Relaxed structures: Fm-3m Pt(100) on Pa-3 RuSe2(100)

9 cells of Pt(100) on 2 of RuSe2(100), with [01-1] along [011]; the film is strained by +0.9% and +0.9% in the plane and −1.4% along its normal. The learned potential PET-MAD placed the film on the substrate, for up to three pairs of terminations. DFT then relaxed up to 6 Å on each side of the interface, with the rest of the substrate held and the rest of the film rigid, and the same atoms of each slab alone.

The interface (Pt54Ru32Se64), relaxed in r2SCAN+rVV10:
150
Lattice="5.9569 5.9569 0 -5.9569 5.9569 0 0 0 48" pbc="T T F"
Se -2.249 3.687 7.098
Se -0.731 6.66 7.101
Se 5.226 6.66 7.101
Se -2.249 9.644 7.098
Ru -0.069 2.888 7.92
Ru -2.91 5.866 7.922
Ru 3.046 5.866 7.922
Ru -0.069 8.845 7.92
Se 0.719 5.192 8.432
Se -3.697 8.173 8.431
Se 2.259 8.173 8.431
Se 0.719 11.149 8.432
Se -0.719 2.257 10.067
Se -2.257 5.235 10.067
Se 3.7 5.235 10.067
Se -0.718 8.213 10.067
Ru 0.002 0.006 10.761
Ru -2.975 2.984 10.761
Ru 2.982 2.984 10.761
Ru 0.002 5.963 10.761
Se 0.727 3.71 11.477
Se -3.704 6.691 11.479
Se 2.253 6.69 11.479
Se 0.727 9.667 11.477
Se -0.714 0.714 13.032
Se -2.264 3.692 13.032
Se 3.692 3.692 13.032
Se -0.714 6.671 13.032
Ru 0 2.978 13.746
Ru -2.978 5.957 13.746
Ru 2.978 5.957 13.746
Ru 0 8.935 13.746
Se 2.264 2.264 14.46
Se -5.243 5.243 14.46
Se 0.714 5.243 14.46
Se 2.264 8.221 14.46
Se -0.714 2.264 16.01
Se -2.264 5.243 16.01
Se 3.692 5.243 16.01
Se -0.714 8.221 16.01
Ru 0 0 16.724
Ru -2.978 2.978 16.724
Ru 2.978 2.978 16.724
Ru 0 5.957 16.724
Se 0.714 3.692 17.438
Se -3.692 6.671 17.438
Se 2.264 6.671 17.438
Se 0.714 9.649 17.438
Se -0.714 0.714 18.989
Se -2.264 3.692 18.989
Se 3.692 3.692 18.989
Se -0.714 6.671 18.989
Ru 0 2.978 19.703
Ru -2.978 5.957 19.703
Ru 2.978 5.957 19.703
Ru 0 8.935 19.703
Se 2.264 2.264 20.416
Se -5.243 5.243 20.416
Se 0.714 5.243 20.416
Se 2.264 8.221 20.416
Se -0.714 2.264 21.967
Se -2.264 5.243 21.967
Se 3.692 5.243 21.967
Se -0.714 8.221 21.967
Ru 0 0 22.681
Ru -2.978 2.978 22.681
Ru 2.978 2.978 22.681
Ru 0 5.957 22.681
Se 0.714 3.692 23.395
Se -3.692 6.671 23.395
Se 2.264 6.671 23.395
Se 0.714 9.649 23.395
Se -2.258 3.693 24.924
Se 3.683 3.684 24.947
Se -0.72 6.669 24.942
Se 5.228 6.669 24.929
Ru -2.979 5.946 25.65
Ru -0.005 2.964 25.654
Ru 2.968 5.942 25.672
Ru -0.015 8.929 25.664
Se 2.257 8.215 26.341
Se 0.7 11.207 26.348
Se 2.253 2.252 26.385
Se 0.704 5.235 26.387
Se -0.737 2.184 27.896
Se -2.232 5.185 27.883
Se 3.693 5.162 27.96
Se -0.782 8.174 27.955
Ru 2.979 8.875 28.525
Ru -0.027 5.946 28.618
Ru -3.007 8.872 28.644
Ru -0.009 11.842 28.594
Se 0.815 9.699 29.12
Se 2.206 6.711 29.221
Se 0.667 3.74 29.333
Se -3.764 6.657 29.326
Pt -0.855 3.392 31.218
Pt -2.78 5.378 31.214
Pt 5.11 5.355 31.248
Pt -0.828 7.286 31.19
Pt 3.264 7.367 31.249
Pt 3.254 3.354 31.279
Pt 1.22 5.321 31.251
Pt 1.079 1.403 31.378
Pt 1.117 9.305 31.371
Pt -2.779 3.405 33.17
Pt 1.17 3.396 33.241
Pt -0.82 5.376 33.227
Pt 3.157 5.363 33.238
Pt -2.793 7.338 33.23
Pt 1.169 7.321 33.233
Pt -0.858 1.395 33.268
Pt -4.803 5.361 33.271
Pt -0.823 9.305 33.262
Pt 1.159 1.405 35.167
Pt -0.827 3.384 35.157
Pt 3.148 3.37 35.162
Pt -2.812 5.361 35.161
Pt 1.166 5.357 35.172
Pt 5.122 5.366 35.174
Pt -0.818 7.34 35.174
Pt 3.131 7.365 35.168
Pt 1.17 9.335 35.162
Pt -0.825 1.393 37.065
Pt -2.811 3.379 37.065
Pt 1.161 3.379 37.065
Pt -4.796 5.364 37.065
Pt -0.825 5.364 37.065
Pt 3.146 5.364 37.065
Pt -2.811 7.35 37.065
Pt 1.161 7.35 37.065
Pt -0.825 9.336 37.065
Pt 1.162 1.392 38.996
Pt -0.824 3.378 38.996
Pt 3.147 3.378 38.996
Pt -2.81 5.364 38.996
Pt 1.162 5.364 38.996
Pt 5.133 5.364 38.996
Pt -0.824 7.349 38.996
Pt 3.147 7.349 38.996
Pt 1.162 9.335 38.996
Pt -0.824 1.393 40.88
Pt -2.81 3.379 40.88
Pt 1.161 3.379 40.88
Pt -4.795 5.364 40.88
Pt -0.824 5.364 40.88
Pt 3.147 5.364 40.88
Pt -2.81 7.35 40.88
Pt 1.161 7.35 40.88
Pt -0.824 9.336 40.88

The strained slab of Fm-3m Pt(100) alone (Pt54), relaxed in r2SCAN+rVV10:
54
Lattice="5.9569 5.9569 0 -5.9569 5.9569 0 0 0 23.04" pbc="T T F"
Pt 1.124 1.375 6.756
Pt -0.861 3.36 6.756
Pt 3.11 3.361 6.756
Pt -2.847 5.346 6.756
Pt 1.124 5.346 6.756
Pt 5.095 5.346 6.756
Pt -0.861 7.332 6.756
Pt 3.109 7.332 6.756
Pt 1.124 9.317 6.756
Pt -0.861 1.375 8.653
Pt -2.847 3.361 8.653
Pt 1.124 3.36 8.653
Pt -4.832 5.346 8.653
Pt -0.861 5.346 8.653
Pt 3.11 5.346 8.653
Pt -2.847 7.332 8.653
Pt 1.124 7.332 8.653
Pt -0.861 9.318 8.653
Pt 1.124 1.375 10.573
Pt -0.862 3.36 10.573
Pt 3.11 3.36 10.573
Pt -2.847 5.346 10.573
Pt 1.124 5.346 10.573
Pt 5.095 5.346 10.573
Pt -0.862 7.331 10.573
Pt 3.11 7.331 10.573
Pt 1.124 9.317 10.573
Pt -0.862 1.375 12.484
Pt -2.847 3.36 12.484
Pt 1.124 3.36 12.484
Pt -4.833 5.346 12.484
Pt -0.862 5.346 12.484
Pt 3.11 5.346 12.484
Pt -2.847 7.331 12.484
Pt 1.124 7.332 12.484
Pt -0.862 9.317 12.484
Pt 1.125 1.374 14.416
Pt -0.861 3.36 14.416
Pt 3.111 3.36 14.416
Pt -2.846 5.345 14.416
Pt 1.125 5.345 14.416
Pt 5.096 5.345 14.416
Pt -0.861 7.331 14.416
Pt 3.111 7.331 14.416
Pt 1.125 9.316 14.416
Pt -0.861 1.375 16.3
Pt -2.846 3.36 16.3
Pt 1.125 3.36 16.3
Pt -4.832 5.346 16.3
Pt -0.861 5.346 16.3
Pt 3.111 5.346 16.3
Pt -2.846 7.332 16.3
Pt 1.125 7.332 16.3
Pt -0.861 9.317 16.3
